Relaxed structures: amorphous B42Si33Y25 oxide

A learned potential made each cell by melting and quenching, and DFT then relaxed it at 0 K.

A cell of the glass, with its volume free (B15O60Si12Y9), relaxed in r2SCAN+rVV10:
96
Lattice="10.7081 0 0 0 10.7081 0 0 0 10.7081" pbc="T T T"
B 9.819 1.179 0.145
O 10.056 2.573 0.086
B 4.946 6.786 0.126
O 0.139 0.42 0.543
O 5.429 5.694 0.727
O 5.519 1.607 0.766
O 4.249 7.71 0.774
Y 4.549 3.581 0.912
O 10.097 8.25 0.882
O 7.48 7.902 0.977
O 8.429 4.476 1.068
O 1.693 5.542 1.132
O 4.422 10.044 1.738
O 2.556 3.365 1.795
Si 8.788 8.184 1.879
O 2.106 8.606 1.879
Si 5.426 0.582 2.006
B 1.8 4.391 1.972
Si 3.733 8.61 2.016
Y 7.14 5.761 2.136
O 6.882 10.681 2.34
Y 0.613 7.054 2.457
B 8.181 0.005 2.694
O 5.712 4.075 2.684
O 9.075 6.885 2.811
O 8.848 9.524 2.786
O 8.826 1.183 2.985
O 1.01 4.726 3.133
O 4.836 1.419 3.248
B 10.125 1.42 3.339
O 4.214 7.883 3.383
O 10.458 2.749 3.462
O 0.334 0.461 3.598
B 0.284 3.85 3.948
O 3.002 0.204 3.996
Si 5.226 4.404 4.196
B 4.283 0.689 4.311
O 5.831 5.987 4.279
O 3.66 4.495 4.506
Si 1.556 0.211 4.639
O 0.942 7.277 4.577
Si 5.061 7.427 4.729
O 6.063 3.362 5.113
O 6.202 8.451 5.118
O 0.151 4.303 5.252
O 1.227 9.509 5.345
O 4.958 0.42 5.4
B 0.562 8.324 5.392
Y 2.292 5.676 5.625
O 1.546 1.439 5.721
O 3.937 7.117 5.877
O 8.557 3.141 6.016
O 10.171 8.197 6.279
Si 6.936 3.059 6.42
Si 9.907 3.816 6.545
Y 6.339 9.982 6.579
O 10.29 0.449 7.048
Si 0.824 1.441 7.162
O 1.311 7.224 7.227
O 6.661 1.727 7.272
O 6.657 4.393 7.333
O 0.208 2.918 7.433
O 9.654 5.144 7.4
B 10.698 7.543 7.362
O 4.501 9.436 7.65
O 3.076 5.308 7.697
O 8.258 10.258 7.839
B 9.617 10.341 7.914
Y 3.277 7.61 8.11
O 6.951 7.991 8.241
O 1.901 1.03 8.314
O 3.111 3.048 8.312
O 9.984 7.13 8.505
B 3.07 1.724 8.555
B 3.049 4.365 8.635
B 9.885 5.762 8.608
Si 6.806 4.395 8.928
B 6.441 6.988 8.911
O 10.271 9.661 8.912
O 4.182 1.07 9.009
Si 4.437 10.126 9.117
O 8.109 3.447 9.329
O 7.205 5.907 9.328
O 5.107 6.998 9.425
Y 6.693 1.503 9.545
O 5.624 3.594 9.643
Y 8.198 9.09 9.746
O 3.125 9.42 9.718
O 5.966 10.125 9.691
O 10.069 5.092 9.783
O 1.965 6.945 9.938
O 2.898 4.684 10.011
O 8.565 0.664 10.493
Si 9.195 3.894 10.513
B 2.158 5.781 10.511
Y 1.083 9.382 10.575

A cell of the glass, with its volume free (B16O63Si12Y10), relaxed in r2SCAN+rVV10:
101
Lattice="10.7787 0 0 0 10.7787 0 0 0 10.7787" pbc="T T T"
O 7.82 3.982 0.075
O 9.459 7.452 0.153
Si 0.566 0.998 0.617
Si 6.825 2.898 0.74
O 6.992 6.665 0.815
O 5.701 8.977 0.766
Y 3.195 10.201 0.795
O 5.438 3.595 1.184
O 9.876 0.964 1.273
O 2.754 4.346 1.399
Si 6.019 7.619 1.695
O 1.553 8.602 1.705
O 1.716 1.096 1.774
O 7.524 2.003 1.892
O 4.786 6.813 2.258
Si 8.684 0.956 2.354
B 1.903 4.069 2.424
O 8.127 10.223 2.427
O 0.644 4.63 2.536
O 3.985 10.343 2.841
Y 4.51 4.808 2.893
O 6.929 8.165 2.949
Si 1.28 8.07 3.186
O 10.735 7.125 3.312
B 5.065 0.103 3.444
B 7.328 9.516 3.379
O 2.492 3.361 3.496
Si 10.689 5.506 3.717
O 2.466 7.098 3.687
O 4.835 1.474 3.829
O 9.311 1.456 3.789
O 6.49 4.938 3.839
O 6.219 10.338 3.835
Y 2.459 0.984 3.875
O 9.165 5.171 4.075
O 1.181 9.421 4.205
O 8.122 9.118 4.611
Y 7.715 6.768 4.704
B 3.315 7.003 4.747
O 6.944 2.739 4.772
B 6.978 4.147 4.827
B 8.962 1.521 5.102
O 0.676 5.207 5.119
O 3.778 5.757 5.058
Si 5.484 2.156 5.179
O 3.659 8.142 5.435
B 0.796 9.355 5.548
O 4.585 3.407 5.585
O 3.616 0.24 5.746
O 8.223 0.467 5.721
O 1.466 1.788 5.682
Y 2.318 3.938 5.701
B 8.263 9.877 5.714
O 9.316 2.408 6.043
O 7.305 4.732 6.027
O 6.031 7.21 6.144
O 0.609 8.13 6.131
O 0.508 10.473 6.25
B 4.737 0.058 6.401
O 9.158 6.755 6.401
O 5.705 1.148 6.48
B 1.013 0.951 6.647
Y 9.737 4.521 6.57
Si 4.816 8.166 6.584
O 8.481 9.253 6.896
Y 5.194 5.211 6.983
O 5.22 9.676 6.963
Si 10.31 7.512 7.188
O 0.923 3.782 7.393
O 3.21 4.557 7.72
Y 7.84 1.6 7.778
O 4.213 7.342 7.877
O 0.903 1.135 8
O 0.127 6.203 8.024
B 9.153 9.672 8.049
O 8.507 3.592 8.341
B 1.986 3.974 8.295
O 10.075 8.647 8.398
O 8.982 0.049 8.652
O 2.451 2.697 8.944
O 5.983 4.267 8.858
B 1.187 6.026 8.879
B 1.281 1.949 9.027
O 7.975 6.033 9.215
O 1.846 7.197 9.192
Si 7.547 4.466 9.316
O 1.582 4.869 9.423
Si 3.532 7.38 9.389
O 6.055 10.471 9.717
O 7.273 8.485 9.767
O 3.472 8.839 9.986
B 5.571 0.881 10.248
O 6.561 1.879 10.2
O 0.559 2.088 10.19
O 4.137 6.146 10.163
Y 3.876 4.031 10.277
B 6.34 9.294 10.341
Si 7.993 7.142 10.41
Y 0.469 8.424 10.543
O 1.043 10.439 10.606
O 4.349 1.112 10.712

A cell of the glass, with its volume free (B15O60Si12Y9), relaxed in r2SCAN+rVV10:
96
Lattice="10.5977 0 0 0 10.5977 0 0 0 10.5977" pbc="T T T"
B 7.665 6.334 0.119
O 3.791 7.079 0.082
Si 4.197 3.338 0.151
Y 1.633 8.188 0.239
O 1.708 10.494 0.275
O 3.307 2.012 0.447
O 4.35 10.225 0.659
O 1.654 5.764 0.786
Y 10.502 1.82 0.965
O 9.235 3.869 1.038
O 8.263 6.665 1.173
O 6.947 3.969 1.302
O 4.529 4.118 1.542
O 10.541 8.1 1.662
B 8.164 3.564 1.797
Y 10.413 5.671 2.144
Y 3.945 6.375 2.102
Si 4.933 9.753 2.11
O 2.663 8.18 2.215
O 5.437 8.221 2.166
B 5.841 4.245 2.282
B 9.818 9.042 2.337
O 0.674 3.35 2.517
O 10.441 10.418 2.523
O 6.135 0.146 2.643
O 5.916 5.599 2.699
O 8.253 2.758 2.899
O 8.654 8.889 2.946
Y 7.189 7.344 3.216
B 2.702 9.124 3.174
O 3.756 9.995 3.234
O 5.939 3.259 3.34
B 7.049 2.545 3.572
O 1.353 6.033 3.601
O 1.53 1.342 3.919
O 8.899 5.869 3.863
Si 0.687 10.55 3.925
B 6.45 0.315 3.967
Si 1.247 2.95 3.958
O 1.673 9.29 4.066
O 7.025 1.455 4.42
O 3.815 6.232 4.423
O 2.498 3.866 4.495
Si 2.326 5.504 4.724
O 6.147 9.935 4.908
O 0.116 3.15 5.142
B 8.685 5.464 5.138
B 4.988 6.073 5.215
O 6.056 6.944 5.171
O 10.34 10.436 5.235
O 8.057 4.24 5.38
O 4.977 5.137 6.176
O 1.955 5.822 6.27
O 8.951 6.222 6.287
Si 5.684 10.063 6.445
O 4.096 9.785 6.628
Si 10.499 2.768 6.678
B 7.985 3.722 6.658
Si 0.193 10.444 6.782
O 5.81 1.065 6.967
B 4.847 1.908 7.133
O 8.912 2.763 7.06
O 1.575 9.687 7.145
O 0.495 1.374 7.18
O 3.877 2.672 7.168
Y 6.731 6.402 7.306
O 6.54 9.082 7.372
O 0.653 3.876 7.636
O 7.128 4.18 7.584
Y 0.159 6.244 7.641
O 9.601 9.766 7.611
Y 3.409 4.798 7.686
Si 3.024 9.819 7.839
O 4.738 6.497 8.276
O 3.131 8.513 8.798
O 3.349 0.444 8.867
O 8.008 8.181 8.926
B 6.834 9.122 8.853
B 0.041 3.836 8.999
O 1.845 5.934 9.008
Si 9.429 8.958 9.017
O 9.695 4.81 9.086
O 0.033 7.918 9.173
O 7.155 10.463 9.328
Si 4.446 7.649 9.356
O 5.742 8.553 9.567
O 5.412 3.127 9.739
Y 7.564 3.549 9.707
O 7.081 5.825 9.714
O 0.457 2.896 9.828
B 8.226 0.329 10.024
O 3.127 4.346 9.99
B 2.179 5.36 10.2
O 9.35 10.078 10.214
Si 3.168 0.49 10.524
O 8.398 1.588 10.496

A cell of the glass, with its volume free (B15O60Si12Y9), relaxed in r2SCAN+rVV10:
96
Lattice="10.544 0 0 0 10.544 0 0 0 10.544" pbc="T T T"
O 6.733 5.609 0.237
B 8.125 5.94 0.217
O 2.395 9.18 0.159
O 0.118 2.443 0.28
O 7.33 3.161 0.525
Y 6.197 7.915 0.527
O 0.198 8.322 0.592
O 4.745 10.323 0.607
Si 6.087 4.164 0.711
O 9.112 5.183 0.721
B 5.636 0.858 0.811
O 2.406 1.18 0.846
Si 3.164 10.302 1.075
Si 0.822 1.473 1.306
O 0.253 10.505 1.649
O 4.274 7.062 1.827
Y 1.774 6.834 1.904
B 10.39 9.04 1.916
O 5.724 1.516 2.001
O 5.5 4.564 2.19
O 9.007 9.013 2.259
Si 9.339 5.128 2.351
O 6.598 8.301 2.645
O 3.153 9.842 2.613
O 0.385 5.296 2.665
Si 4.495 5.717 2.746
O 0.8 2.051 2.825
O 8.505 6.452 2.843
O 0.701 8.501 2.931
O 8.786 3.803 3.012
O 3.019 5.189 3.117
Si 8.12 7.992 3.164
Si 5.503 1.517 3.637
O 3.949 2.073 3.806
Y 4.628 8.791 3.893
Y 1.226 10.472 3.891
Y 1.451 3.778 4.004
O 5.136 6.436 4.1
O 5.634 0.007 4.168
Y 8.706 2.142 4.297
O 6.536 2.41 4.48
O 8.219 8.175 4.786
B 3.398 1.746 5.035
O 9.972 0.291 5.085
O 2.028 1.704 5.116
O 2.765 9.336 5.189
O 10.228 3.339 5.406
Si 5.638 6.146 5.625
O 0.137 5.615 5.662
O 7.219 6.172 5.654
O 2.731 6.279 5.897
B 7.985 7.356 5.885
B 3.351 5.025 6.045
O 2.535 3.969 6.1
B 9.914 4.486 6.068
O 4.734 4.882 6.104
O 4.106 1.54 6.157
B 9.266 0.356 6.271
O 8.161 1.131 6.277
Si 1.205 6.447 6.538
O 5.114 7.468 6.453
O 0.903 8.041 6.544
Si 2.12 9.145 6.642
O 8.964 4.607 6.998
Y 6.153 1.72 7.073
O 8.367 7.662 7.115
O 1.554 0.003 7.245
Y 2.33 2.181 7.449
O 9.71 10.292 7.459
O 5.934 10.207 7.696
O 3.128 8.618 7.769
Si 4.344 7.601 7.893
B 8.601 3.69 8.018
O 7.333 3.244 8.108
O 1.255 5.882 8.052
B 0.392 0.136 8.162
O 3.843 6.203 8.521
O 4.3 2.262 8.61
O 0.422 1.453 8.663
B 6.19 9.423 8.703
O 9.665 3.421 8.841
Y 9.033 8.58 8.862
O 5.357 8.236 8.978
O 2.77 3.934 9.06
Si 2.445 5.554 9.124
O 0.503 9.603 9.23
B 4.031 3.325 9.365
B 9.94 2.234 9.575
O 7.188 9.404 9.636
O 8.706 1.484 9.88
O 6.414 1.169 10.306
B 7.551 1.984 10.362
O 4.778 3.878 10.36
O 8.24 7.206 10.351
B 1.061 9.085 10.359
O 2.067 6.078 10.541

A cell of the glass, with its volume free (B15O60Si12Y9), relaxed in r2SCAN+rVV10:
96
Lattice="10.7467 0 0 0 10.7467 0 0 0 10.7467" pbc="T T T"
O 3.309 2.392 0.09
O 8.424 5.885 0.102
Y 3.667 10.653 0.267
Y 0.304 8.929 0.473
B 3.086 5.809 0.602
O 2.452 8.524 0.572
O 10.627 4.558 0.846
Si 6.492 2.11 0.992
B 6.311 7.096 1.075
O 5.554 0.853 1.344
O 2.192 5.04 1.27
Si 9.575 5.721 1.303
O 10.313 7.159 1.35
O 8.022 1.75 1.461
O 3.887 6.551 1.524
Si 2.819 2.376 1.639
O 1.303 2.866 1.75
B 0.936 4.232 1.686
Si 3.314 8.07 1.843
O 6.124 3.406 1.925
O 4.397 9.204 2.083
O 3.037 0.909 2.27
O 6.667 6.962 2.272
O 0.423 9.965 2.26
O 3.807 3.392 2.555
O 8.805 5.145 2.564
B 8.368 1.43 2.722
B 5.134 3.852 2.73
O 9.656 1.297 3.077
O 0.828 4.764 3.143
O 2.449 7.649 3.19
Y 4.799 0.205 3.374
Y 3.017 5.354 3.433
Si 10.602 0.035 3.467
O 7.359 1.156 3.705
O 5.273 4.826 3.666
Y 7.631 5.62 4.126
B 0.263 4.14 4.252
O 9.52 9.781 4.265
B 6.715 2.224 4.445
O 0.919 0.61 4.537
B 9.77 8.381 4.511
O 5.364 1.97 4.622
O 0.828 2.948 4.626
O 8.666 7.655 4.654
Si 1.933 7.928 4.737
O 0.365 8.115 4.665
O 7.238 3.373 4.865
O 5.539 9.364 4.926
O 10.06 4.788 4.954
B 0.546 1.756 5.212
O 2.91 9.051 5.313
O 3.19 4.376 5.43
O 2.38 6.509 5.405
Y 7.633 9.881 5.508
Si 4.37 9.24 6.086
Y 5.136 3.585 6.161
B 2.873 5.448 6.214
O 10.621 1.598 6.387
B 9.978 5.108 6.369
O 4.24 0.076 6.468
O 8.493 5.328 6.511
O 7.481 0.977 6.551
O 10.723 6.331 6.617
O 6.16 5.57 6.723
O 10.531 4.101 7.248
B 7.429 5.741 7.213
O 4.663 8.197 7.248
O 8.597 9.125 7.199
B 7.624 1.901 7.486
O 3.163 5.485 7.519
O 3.61 2.389 7.55
Si 10.273 2.591 7.634
Si 3.597 0.767 7.78
O 6.495 2.692 7.84
B 10.672 6.879 7.821
O 2.022 0.262 7.856
O 0.255 8.22 8.038
O 8.779 2.273 8.131
Si 9.658 9.129 8.345
O 7.478 6.413 8.456
Y 5.002 6.531 8.632
O 0.613 2.203 8.836
O 10.106 6.196 8.885
O 10.267 10.519 8.906
Si 0.953 0.582 9.028
O 4.377 0.282 9.081
B 6.05 3.15 9.092
Y 2.882 3.754 9.134
O 5.147 4.159 9.051
Si 8.707 6.711 9.526
O 8.996 8.354 9.691
O 3.296 5.803 10.042
O 6.54 2.523 10.191
O 1.502 0.127 10.446
O 5.932 7.287 10.61

A cell of the glass, with its volume free (B17O65Si13Y9), relaxed in r2SCAN+rVV10:
104
Lattice="10.9888 0 0 0 10.9888 0 0 0 10.9888" pbc="T T T"
O 8.303 10.347 0.019
Y 0.965 8.233 0.056
B 7.231 0.144 0.204
B 9.423 9.648 0.262
O 4.114 1.558 0.461
B 10.051 2.831 0.475
O 4.712 7.062 0.745
O 10.749 3.991 0.804
O 10.553 9.992 0.906
Si 10.088 5.442 1.026
O 7.106 1.119 1.128
O 4.443 4.105 1.114
O 0.247 6.573 1.31
O 4.567 10.19 1.34
O 10.054 1.831 1.356
Y 0.808 0.658 1.458
O 2.068 9.561 1.545
O 9.18 5.393 2.347
Si 4.979 6.997 2.344
Si 3.458 9.59 2.345
B 7.708 1.231 2.383
B 4.524 4.304 2.447
O 6.544 7.204 2.606
O 8.799 8.082 2.577
O 8.195 0.057 2.937
O 4.453 5.588 2.927
O 7.676 2.382 3.04
B 7.548 8.062 3.044
O 4.006 8.171 2.983
O 4.666 3.257 3.317
Y 10.544 7.184 3.386
O 1.539 1.093 3.7
O 3.26 10.357 3.798
Y 8.783 3.942 3.908
O 7.189 8.911 4.076
B 5.58 3.308 4.336
B 2.313 0.248 4.412
O 6.462 4.389 4.364
O 0.818 8.951 4.437
Si 7.987 10.314 4.358
O 10.654 5.316 4.517
O 1.879 4.306 4.551
O 2.54 6.555 4.961
B 2.808 5.256 5.102
O 9.447 10.193 5.086
B 0.707 4.813 5.195
B 6.818 5.442 5.215
O 6.94 0.081 5.302
O 5.638 2.346 5.262
O 5.915 6.471 5.346
O 9.995 2.785 5.37
Y 3.032 8.584 5.402
O 9.926 7.658 5.545
Si 10.595 9.125 5.519
O 8.09 5.328 5.646
O 2.296 0.188 5.798
Y 1.249 2.315 5.937
O 3.78 4.676 5.894
B 6.16 7.68 5.997
Si 6.481 1.338 6.211
O 5.172 8.585 6.186
O 0.679 4.612 6.53
O 7.387 7.739 6.603
O 7.884 1.964 6.755
Si 9.449 2.323 6.842
Y 9.848 5.939 6.936
O 0.258 9.483 6.982
B 4.177 5.175 7.107
O 10.674 1.384 7.326
O 5.515 0.848 7.366
O 3.556 6.273 7.631
O 3.022 8.857 7.681
O 5.157 4.472 7.758
O 9.395 3.623 7.943
B 7.726 8.121 7.864
O 2.216 2.129 7.978
O 10.981 7.37 8.171
B 0.23 8.67 8.162
Y 5.423 9.932 8.172
Y 1.849 10.914 8.248
O 7.455 9.272 8.433
O 8.383 7.052 8.554
Si 3.356 7.544 8.623
B 10.073 3.35 9.14
B 5.443 4.392 9.094
O 0.414 3.648 9.189
O 4.907 7.861 9.228
O 0.603 9.44 9.243
Si 1.671 2.65 9.431
O 3.697 10.583 9.677
O 5.332 3.201 9.757
O 5.798 5.486 9.823
O 2.445 7.284 9.873
O 9.433 2.795 10.209
O 2.789 3.514 10.229
Si 8.543 7.199 10.182
O 1.304 1.298 10.282
Si 5.611 6.964 10.408
O 6.1 10.919 10.379
O 9.228 5.821 10.665
O 9.547 8.371 10.656
O 7.078 7.512 10.77
Si 4.558 0.085 10.946
Si 4.191 3.075 10.902
